Relaxed structures: P42/mnm TiO2(100) on Fm-3m CaTe(100)

3 cells of TiO2(100) on 2 of CaTe(100), with [010] along [011]; the film is strained by +1.4% and −2.0% in the plane and +0.6% along its normal. The learned potential PET-MAD placed the film on the substrate, for up to three pairs of terminations. DFT then relaxed up to 6 Å on each side of the interface, with the rest of the substrate held and the rest of the film rigid, and the same atoms of each slab alone.

The strained slab of P42/mnm TiO2(100) alone (48 O and 24 Ti atoms), relaxed in r2SCAN+rVV10:
72
Lattice="4.497 0 0 0 8.994 0 0 0 32" pbc="T T F"
O 0.338 1.514 7.011
O 0.338 4.512 7.011
O 0.338 7.51 7.011
Ti 0.855 0.015 7.956
Ti 0.855 3.013 7.956
Ti 0.855 6.011 7.956
O 2.042 1.515 8.748
O 2.042 4.513 8.748
O 2.042 7.511 8.748
O 4.196 0.016 9.365
O 4.196 3.014 9.365
O 4.196 6.012 9.365
Ti 3.162 1.514 10.219
Ti 3.162 4.512 10.219
Ti 3.162 7.51 10.219
O 2.337 0.016 11.101
O 2.337 3.014 11.101
O 2.337 6.012 11.101
O 0.093 1.515 11.649
O 0.093 4.513 11.649
O 0.093 7.511 11.649
Ti 0.945 0.012 12.539
Ti 0.945 3.01 12.539
Ti 0.945 6.008 12.539
O 1.826 1.515 13.44
O 1.826 4.513 13.44
O 1.826 7.511 13.44
O 4.073 0.018 13.945
O 4.073 3.016 13.945
O 4.073 6.014 13.945
Ti 3.193 1.511 14.845
Ti 3.193 4.509 14.845
Ti 3.193 7.507 14.845
O 2.313 0.008 15.748
O 2.313 3.006 15.748
O 2.313 6.004 15.748
O 0.064 1.507 16.253
O 0.064 4.505 16.253
O 0.064 7.503 16.253
Ti 0.945 0.012 17.153
Ti 0.945 3.01 17.153
Ti 0.945 6.008 17.153
O 1.826 1.515 18.053
O 1.826 4.513 18.053
O 1.826 7.511 18.053
O 4.073 0.018 18.558
O 4.073 3.016 18.558
O 4.073 6.014 18.558
Ti 3.193 1.511 19.459
Ti 3.193 4.509 19.459
Ti 3.193 7.507 19.459
O 2.356 0.017 20.357
O 2.356 3.014 20.357
O 2.356 6.013 20.357
O 0.099 1.516 20.896
O 0.099 4.513 20.896
O 0.099 7.511 20.896
Ti 0.909 0.016 21.778
Ti 0.909 3.014 21.778
Ti 0.909 6.012 21.778
O 1.947 1.514 22.641
O 1.947 4.512 22.641
O 1.947 7.51 22.641
O 4.299 0.018 23.255
O 4.299 3.016 23.255
O 4.299 6.014 23.255
Ti 3.105 1.508 24.041
Ti 3.105 4.506 24.041
Ti 3.105 7.504 24.041
O 2.591 0.014 24.989
O 2.591 3.012 24.989
O 2.591 6.01 24.989
